Relaxed structures: Fm-3m KCl(110) on I-42d CuInS2(110)

3 cells of KCl(110) on 2 of CuInS2(110), with [1-1-2] along [1-10]; the film is strained by +2.7% and +1.7% in the plane and −1.6% along its normal. The learned potential PET-MAD placed the film on the substrate, for up to three pairs of terminations. DFT then relaxed up to 6 Å on each side of the interface, with the rest of the substrate held and the rest of the film rigid, and the same atoms of each slab alone.

The interface (27 Cl, 24 Cu, 24 In, 27 K and 48 S atoms), relaxed in r2SCAN+rVV10:
150
Lattice="4.4591 6.3681 0 -9.0945 6.3681 0 0 0 56" pbc="T T F"
S 1.046 3.769 7.246
S -1.272 10.137 7.246
S -1.075 0.843 7.369
S -3.393 7.211 7.369
Cu -0.854 2.984 8.046
In -5.427 5.997 7.978
In 1.35 5.997 7.978
Cu -3.172 9.352 8.046
Cu -4.719 3.312 9.227
Cu 2.058 3.312 9.227
S -2.435 3.916 9.315
S -4.753 10.284 9.315
In -9.027 6.399 9.395
In -2.251 6.399 9.395
S -6.765 7.344 9.535
S 0.012 7.344 9.535
S -5.639 4.064 11.22
S 1.138 4.064 11.22
In -1.183 3.179 11.329
Cu -5.688 6.367 11.329
Cu 1.089 6.367 11.329
In -3.501 9.547 11.329
S -3.504 7.072 11.454
S 3.273 7.072 11.454
S -6.908 7.072 13.166
S -0.131 7.072 13.166
Cu 0 0 13.279
In -4.547 3.184 13.279
In 2.229 3.184 13.279
Cu -2.318 6.368 13.279
S -2.231 4.072 13.392
S -4.549 10.441 13.392
S -1.072 0.888 15.11
S -3.39 7.256 15.11
Cu -1.159 3.184 15.223
In -5.706 6.368 15.223
In 1.071 6.368 15.223
Cu -3.477 9.552 15.223
S 1.028 3.888 15.335
S -1.29 10.256 15.335
S -2.36 3.888 17.053
S -4.678 10.256 17.053
In 0 0 17.166
Cu -4.547 3.184 17.166
Cu 2.23 3.184 17.166
In -2.318 6.368 17.166
S -6.778 7.256 17.279
S -0.001 7.257 17.279
S -5.619 4.072 18.997
S 1.157 4.073 18.997
In -1.159 3.184 19.109
Cu -5.706 6.368 19.109
Cu 1.071 6.368 19.109
In -3.477 9.552 19.109
S -3.519 7.072 19.222
S 3.257 7.072 19.222
S -6.908 7.072 20.94
S -0.131 7.072 20.94
Cu 0 0 21.053
In -4.547 3.184 21.053
In 2.23 3.184 21.053
Cu -2.318 6.368 21.053
S -2.231 4.072 21.166
S -4.549 10.441 21.166
S -1.072 0.888 22.884
S -3.39 7.256 22.884
Cu -1.159 3.184 22.997
In -5.706 6.368 22.997
In 1.071 6.368 22.997
Cu -3.477 9.552 22.997
S 1.028 3.888 23.109
S -1.29 10.256 23.109
S -2.371 3.881 24.798
S -4.687 10.254 24.828
In -2.32 6.359 24.922
In 4.446 6.363 24.935
Cu -0.088 9.529 24.937
Cu 2.211 3.202 24.976
S -6.794 7.263 25.041
S -0.005 7.237 25.069
S -5.58 4.033 26.798
S 1.151 4.077 26.834
In -1.165 3.182 26.854
Cu -5.749 6.312 26.863
S -3.579 7.114 26.94
In -3.451 9.6 26.888
Cu 0.888 6.366 27.013
S 3.137 7.072 26.957
Cu -1.921 6.268 28.132
Cu -8.819 6.186 28.204
S -6.834 6.962 28.747
In -6.716 9.354 28.703
S -2.259 4.135 28.838
In -0.023 9.415 28.81
S -0.03 6.993 29.006
S -4.524 10.45 28.966
Cl -1.319 9.992 30.926
K 2.332 6.519 31.167
Cl 1.991 3.377 31.301
K -1.99 5.961 31.43
K -6.67 6.475 31.638
Cl -2.087 2.982 31.992
K -4.508 9.625 33.428
Cl -8.941 6.331 33.601
Cl 0.119 6.374 33.628
Cl -4.333 6.508 33.577
K -4.391 3.186 33.7
K 0.151 3.211 33.778
K 2.367 6.444 35.746
Cl -2.256 9.627 35.714
K -6.655 6.414 35.788
K -2.138 6.425 35.776
Cl -6.623 9.582 35.766
Cl -2.134 3.258 35.907
K -4.377 3.248 37.953
K 0.141 3.248 37.953
Cl -8.924 6.432 37.953
Cl -4.407 6.432 37.953
Cl 0.111 6.432 37.953
K -4.436 9.616 37.953
Cl -2.118 3.248 40.124
K -6.666 6.432 40.124
K -2.148 6.432 40.124
K 2.37 6.432 40.124
Cl -6.695 9.616 40.124
Cl -2.177 9.616 40.124
K -4.377 3.248 42.295
K 0.141 3.248 42.295
Cl -8.924 6.432 42.295
Cl -4.407 6.432 42.295
Cl 0.111 6.432 42.295
K -4.436 9.616 42.295
Cl -2.118 3.248 44.466
K -6.666 6.432 44.466
K -2.148 6.432 44.466
K 2.37 6.432 44.466
Cl -6.695 9.616 44.466
Cl -2.177 9.616 44.466
K -4.378 3.257 46.679
K 0.14 3.257 46.679
Cl -8.924 6.437 46.669
Cl -4.406 6.437 46.669
Cl 0.112 6.437 46.669
K -4.436 9.625 46.679
Cl -2.118 3.253 48.749
K -6.668 6.435 48.7
K -2.15 6.435 48.7
K 2.368 6.435 48.7
Cl -6.695 9.621 48.749
Cl -2.177 9.621 48.749

The strained slab of Fm-3m KCl(110) alone (27 Cl and 27 K atoms), relaxed in r2SCAN+rVV10:
54
Lattice="4.4591 6.3681 0 -9.0945 6.3681 0 0 0 30.72" pbc="T T F"
Cl -2.118 3.245 6.735
Cl -6.695 9.614 6.735
Cl -2.177 9.614 6.735
K -6.67 6.43 6.799
K -2.152 6.43 6.799
K 2.365 6.43 6.799
K -4.378 3.249 8.808
K 0.139 3.249 8.808
Cl -8.929 6.433 8.835
Cl -4.411 6.433 8.835
Cl 0.106 6.433 8.835
K -4.437 9.617 8.808
Cl -2.121 3.251 11.023
K -6.669 6.434 11.037
K -2.151 6.434 11.037
K 2.366 6.434 11.037
Cl -6.698 9.619 11.023
Cl -2.18 9.619 11.023
K -4.381 3.251 13.189
K 0.137 3.251 13.189
Cl -8.928 6.435 13.189
Cl -4.41 6.435 13.189
Cl 0.107 6.435 13.189
K -4.44 9.619 13.189
Cl -2.122 3.251 15.36
K -6.669 6.435 15.36
K -2.151 6.435 15.36
K 2.366 6.435 15.36
Cl -6.699 9.619 15.36
Cl -2.181 9.619 15.36
K -4.381 3.251 17.531
K 0.137 3.251 17.531
Cl -8.928 6.435 17.531
Cl -4.41 6.435 17.531
Cl 0.107 6.435 17.531
K -4.44 9.619 17.531
Cl -2.122 3.251 19.702
K -6.669 6.435 19.702
K -2.151 6.435 19.702
K 2.366 6.435 19.702
Cl -6.699 9.619 19.702
Cl -2.181 9.619 19.702
K -4.381 3.26 21.914
K 0.137 3.26 21.914
Cl -8.927 6.439 21.905
Cl -4.41 6.439 21.905
Cl 0.108 6.44 21.905
K -4.44 9.628 21.914
K -6.672 6.438 23.935
K -2.154 6.438 23.935
K 2.364 6.438 23.935
Cl -2.122 3.256 23.985
Cl -6.698 9.624 23.985
Cl -2.181 9.624 23.985
